Relaxed structures from a DFT study of PF3 adsorbed on Co/Si-terminated CoSi2(110)

They can include metastable forms and reference structures, such as a clean host or a free molecule. Learned potentials proposed many of the starting structures, and made any amorphous part.

A slab (Co30F3PSi60), relaxed in rev-vdW-DF2 with the first 54 atoms held:
94
Lattice="11.3475 0 0 -3.7825 10.6985 0 0 0 25" pbc="T T F"
Co 0 0 6
Si 6.935 0.446 6
Si 9.456 1.337 6
Co 5.043 1.783 6
Si 0.63 2.229 6
Si 3.152 3.12 6
Co -1.261 3.566 6
Si 5.674 4.012 6
Si 8.195 4.904 6
Co 3.783 5.349 6
Si -0.63 5.795 6
Si 1.891 6.687 6
Co -2.522 7.132 6
Si 4.413 7.578 6
Si 6.935 8.47 6
Co 2.522 8.915 6
Si -1.891 9.361 6
Si 0.63 10.253 6
Si 1.261 0.446 7.891
Co 8.195 0.892 7.891
Si 3.783 1.337 7.891
Si 6.304 2.229 7.891
Co 1.891 2.675 7.891
Si 8.826 3.12 7.891
Si 0 4.012 7.891
Co 6.935 4.458 7.891
Si 2.522 4.904 7.891
Si 5.043 5.795 7.891
Co 0.63 6.241 7.891
Si 7.565 6.687 7.891
Si -1.261 7.578 7.891
Co 5.674 8.024 7.891
Si 1.261 8.47 7.891
Si 3.782 9.361 7.891
Co -0.63 9.807 7.891
Si 6.304 10.253 7.891
Co 0 0 9.783
Si 6.935 0.446 9.783
Si 9.456 1.337 9.783
Co 5.043 1.783 9.783
Si 0.63 2.229 9.783
Si 3.152 3.12 9.783
Co -1.261 3.566 9.783
Si 5.674 4.012 9.783
Si 8.195 4.904 9.783
Co 3.783 5.349 9.783
Si -0.63 5.795 9.783
Si 1.891 6.687 9.783
Co -2.522 7.132 9.783
Si 4.413 7.578 9.783
Si 6.935 8.47 9.783
Co 2.522 8.915 9.783
Si -1.891 9.361 9.783
Si 0.63 10.253 9.783
Co 8.21 0.903 11.642
Co 6.907 4.467 11.606
Co 0.652 6.239 11.615
Co 5.68 7.997 11.62
Si 1.246 0.462 11.689
Si 3.781 1.34 11.674
Si 6.294 2.233 11.684
Co 1.886 2.697 11.658
Si 8.816 3.152 11.699
Si -0.024 4.029 11.71
Si 2.553 4.925 11.742
Si 7.582 6.674 11.711
Si -1.259 7.543 11.698
Si 1.283 8.466 11.686
Si 3.795 9.358 11.679
Co -0.646 9.797 11.691
Si 6.308 10.231 11.688
Si 5 5.781 11.755
Si 6.944 0.45 13.521
Si 9.461 1.383 13.528
Co 5.042 1.795 13.545
Si 0.585 2.239 13.543
Si 3.16 3.099 13.518
Co 2.56 8.906 13.547
Si -1.984 9.293 13.489
Si 0.712 10.272 13.476
Co 7.547 10.695 13.544
Co 10.053 3.642 13.576
Si 5.726 4.026 13.573
Si 8.057 4.842 13.599
Si -0.516 5.851 13.593
Si 1.843 6.702 13.558
Co 8.844 7.051 13.576
Si 4.484 7.605 13.564
Si 6.906 8.429 13.586
Co 3.766 5.351 13.741
P 3.595 5.289 15.825
F 2.25 4.775 16.483
F 4.582 4.393 16.677
F 3.733 6.616 16.673

A slab (Co30F3PSi60), relaxed in rev-vdW-DF2 with the first 54 atoms held:
94
Lattice="11.3475 0 0 -3.7825 10.6985 0 0 0 25" pbc="T T F"
Co 0 0 6
Si 6.935 0.446 6
Si 9.456 1.337 6
Co 5.043 1.783 6
Si 0.63 2.229 6
Si 3.152 3.12 6
Co -1.261 3.566 6
Si 5.674 4.012 6
Si 8.195 4.904 6
Co 3.783 5.349 6
Si -0.63 5.795 6
Si 1.891 6.687 6
Co -2.522 7.132 6
Si 4.413 7.578 6
Si 6.935 8.47 6
Co 2.522 8.915 6
Si -1.891 9.361 6
Si 0.63 10.253 6
Si 1.261 0.446 7.891
Co 8.195 0.892 7.891
Si 3.783 1.337 7.891
Si 6.304 2.229 7.891
Co 1.891 2.675 7.891
Si 8.826 3.12 7.891
Si 0 4.012 7.891
Co 6.935 4.458 7.891
Si 2.522 4.904 7.891
Si 5.043 5.795 7.891
Co 0.63 6.241 7.891
Si 7.565 6.687 7.891
Si -1.261 7.578 7.891
Co 5.674 8.024 7.891
Si 1.261 8.47 7.891
Si 3.782 9.361 7.891
Co -0.63 9.807 7.891
Si 6.304 10.253 7.891
Co 0 0 9.783
Si 6.935 0.446 9.783
Si 9.456 1.337 9.783
Co 5.043 1.783 9.783
Si 0.63 2.229 9.783
Si 3.152 3.12 9.783
Co -1.261 3.566 9.783
Si 5.674 4.012 9.783
Si 8.195 4.904 9.783
Co 3.783 5.349 9.783
Si -0.63 5.795 9.783
Si 1.891 6.687 9.783
Co -2.522 7.132 9.783
Si 4.413 7.578 9.783
Si 6.935 8.47 9.783
Co 2.522 8.915 9.783
Si -1.891 9.361 9.783
Si 0.63 10.253 9.783
Co 8.201 0.865 11.622
Co 6.95 4.469 11.647
Co 5.647 8.032 11.607
Co -0.608 9.805 11.615
Si 1.264 0.41 11.698
Si 3.804 1.335 11.686
Si 6.317 2.226 11.678
Co 1.875 2.664 11.689
Si 8.831 3.098 11.687
Si -0.015 4.03 11.688
Si 2.519 4.907 11.674
Si 5.032 5.799 11.684
Co 0.625 6.262 11.652
Si 7.556 6.72 11.698
Si -1.283 7.594 11.711
Si 1.294 8.489 11.744
Si 6.321 10.24 11.711
Si 3.739 9.346 11.755
Co 5.081 1.774 13.546
Si 0.541 2.16 13.49
Si 3.23 3.139 13.478
Co 10.071 3.563 13.543
Si 5.676 4.017 13.517
Si 8.21 4.954 13.523
Co 3.777 5.362 13.545
Si 1.888 6.661 13.524
Si 7.002 0.471 13.561
Si 9.432 1.297 13.584
Si -0.665 5.81 13.55
Co 8.793 7.21 13.576
Si 4.464 7.591 13.573
Si 6.797 8.407 13.6
Si -1.773 9.419 13.594
Si 0.584 10.268 13.557
Co 7.585 10.616 13.576
Co 2.505 8.915 13.743
P 2.335 8.845 15.826
F 0.972 8.384 16.485
F 3.284 7.903 16.67
F 2.532 10.16 16.683

A slab (Co30F3PSi60), relaxed in rev-vdW-DF2 with the first 54 atoms held:
94
Lattice="11.3475 0 0 -3.7825 10.6985 0 0 0 25" pbc="T T F"
Co 0 0 6
Si 6.935 0.446 6
Si 9.456 1.337 6
Co 5.043 1.783 6
Si 0.63 2.229 6
Si 3.152 3.12 6
Co -1.261 3.566 6
Si 5.674 4.012 6
Si 8.195 4.904 6
Co 3.783 5.349 6
Si -0.63 5.795 6
Si 1.891 6.687 6
Co -2.522 7.132 6
Si 4.413 7.578 6
Si 6.935 8.47 6
Co 2.522 8.915 6
Si -1.891 9.361 6
Si 0.63 10.253 6
Si 1.261 0.446 7.891
Co 8.195 0.892 7.891
Si 3.783 1.337 7.891
Si 6.304 2.229 7.891
Co 1.891 2.675 7.891
Si 8.826 3.12 7.891
Si 0 4.012 7.891
Co 6.935 4.458 7.891
Si 2.522 4.904 7.891
Si 5.043 5.795 7.891
Co 0.63 6.241 7.891
Si 7.565 6.687 7.891
Si -1.261 7.578 7.891
Co 5.674 8.024 7.891
Si 1.261 8.47 7.891
Si 3.782 9.361 7.891
Co -0.63 9.807 7.891
Si 6.304 10.253 7.891
Co 0 0 9.783
Si 6.935 0.446 9.783
Si 9.456 1.337 9.783
Co 5.043 1.783 9.783
Si 0.63 2.229 9.783
Si 3.152 3.12 9.783
Co -1.261 3.566 9.783
Si 5.674 4.012 9.783
Si 8.195 4.904 9.783
Co 3.783 5.349 9.783
Si -0.63 5.795 9.783
Si 1.891 6.687 9.783
Co -2.522 7.132 9.783
Si 4.413 7.578 9.783
Si 6.935 8.47 9.783
Co 2.522 8.915 9.783
Si -1.891 9.361 9.783
Si 0.63 10.253 9.783
Co 1.876 2.664 11.639
Co 0.623 6.267 11.619
Co 5.652 8.026 11.615
Co -0.603 9.798 11.605
Si 1.271 0.414 11.699
Co 8.2 0.87 11.664
Si 3.791 1.333 11.683
Si 6.305 2.228 11.674
Si 8.84 3.104 11.688
Si -0.004 4.034 11.688
Co 6.95 4.468 11.693
Si 2.509 4.907 11.679
Si 5.021 5.799 11.687
Si 7.563 6.723 11.698
Si -1.278 7.59 11.711
Si 3.751 9.339 11.742
Si 6.329 10.235 11.71
Si 1.303 8.483 11.754
Si 6.916 0.464 13.513
Si 9.511 1.329 13.538
Co 5.042 1.771 13.544
Si 0.631 2.185 13.531
Si 3.138 3.116 13.523
Co -1.241 3.571 13.543
Si 5.589 3.992 13.476
Si 8.291 4.972 13.489
Co 3.743 5.359 13.546
Si -0.6 5.838 13.588
Si 1.817 6.658 13.564
Co -2.54 7.214 13.576
Si 4.463 7.563 13.559
Si 6.82 8.414 13.594
Si -1.751 9.422 13.599
Si 0.577 10.237 13.574
Co -3.746 10.623 13.576
Co 2.538 8.912 13.741
P 2.712 8.966 15.824
F 4.035 9.532 16.482
F 2.633 7.628 16.664
F 1.691 9.814 16.685

A slab (Co30F3PSi60), relaxed in rev-vdW-DF2 with the first 54 atoms held:
94
Lattice="11.3475 0 0 -3.7825 10.6985 0 0 0 25" pbc="T T F"
Co 0 0 6
Si 6.935 0.446 6
Si 9.456 1.337 6
Co 5.043 1.783 6
Si 0.63 2.229 6
Si 3.152 3.12 6
Co -1.261 3.566 6
Si 5.674 4.012 6
Si 8.195 4.904 6
Co 3.783 5.349 6
Si -0.63 5.795 6
Si 1.891 6.687 6
Co -2.522 7.132 6
Si 4.413 7.578 6
Si 6.935 8.47 6
Co 2.522 8.915 6
Si -1.891 9.361 6
Si 0.63 10.253 6
Si 1.261 0.446 7.891
Co 8.195 0.892 7.891
Si 3.783 1.337 7.891
Si 6.304 2.229 7.891
Co 1.891 2.675 7.891
Si 8.826 3.12 7.891
Si 0 4.012 7.891
Co 6.935 4.458 7.891
Si 2.522 4.904 7.891
Si 5.043 5.795 7.891
Co 0.63 6.241 7.891
Si 7.565 6.687 7.891
Si -1.261 7.578 7.891
Co 5.674 8.024 7.891
Si 1.261 8.47 7.891
Si 3.782 9.361 7.891
Co -0.63 9.807 7.891
Si 6.304 10.253 7.891
Co 0 0 9.783
Si 6.935 0.446 9.783
Si 9.456 1.337 9.783
Co 5.043 1.783 9.783
Si 0.63 2.229 9.783
Si 3.152 3.12 9.783
Co -1.261 3.566 9.783
Si 5.674 4.012 9.783
Si 8.195 4.904 9.783
Co 3.783 5.349 9.783
Si -0.63 5.795 9.783
Si 1.891 6.687 9.783
Co -2.522 7.132 9.783
Si 4.413 7.578 9.783
Si 6.935 8.47 9.783
Co 2.522 8.915 9.783
Si -1.891 9.361 9.783
Si 0.63 10.253 9.783
Co 1.885 2.702 11.619
Co 6.913 4.459 11.615
Co 0.658 6.231 11.606
Co -0.645 9.796 11.64
Si 1.257 0.468 11.688
Co 8.211 0.902 11.692
Si 3.769 1.341 11.679
Si 6.282 2.232 11.686
Si 8.824 3.156 11.698
Si -0.017 4.024 11.711
Si 5.012 5.773 11.742
Si 7.589 6.669 11.71
Si -1.251 7.547 11.699
Co 5.678 8.002 11.661
Si 1.27 8.466 11.684
Si 3.783 9.36 11.674
Si 6.319 10.237 11.688
Si 2.564 4.917 11.755
Co 0.019 0.004 13.544
Si 6.851 0.426 13.476
Si 9.551 1.406 13.489
Co 5.004 1.793 13.546
Si 4.399 7.598 13.515
Si 6.985 8.461 13.54
Co 2.522 8.904 13.545
Si -1.893 9.316 13.53
Si 0.618 10.249 13.522
Si 0.66 2.271 13.587
Si 3.079 3.092 13.565
Co -1.279 3.648 13.576
Si 5.723 3.997 13.559
Si 8.082 4.848 13.593
Si -0.492 5.856 13.599
Si 1.838 6.672 13.573
Co -2.487 7.057 13.576
Co 3.799 5.347 13.741
P 3.973 5.403 15.825
F 5.301 5.959 16.483
F 3.882 4.067 16.666
F 2.958 6.26 16.683
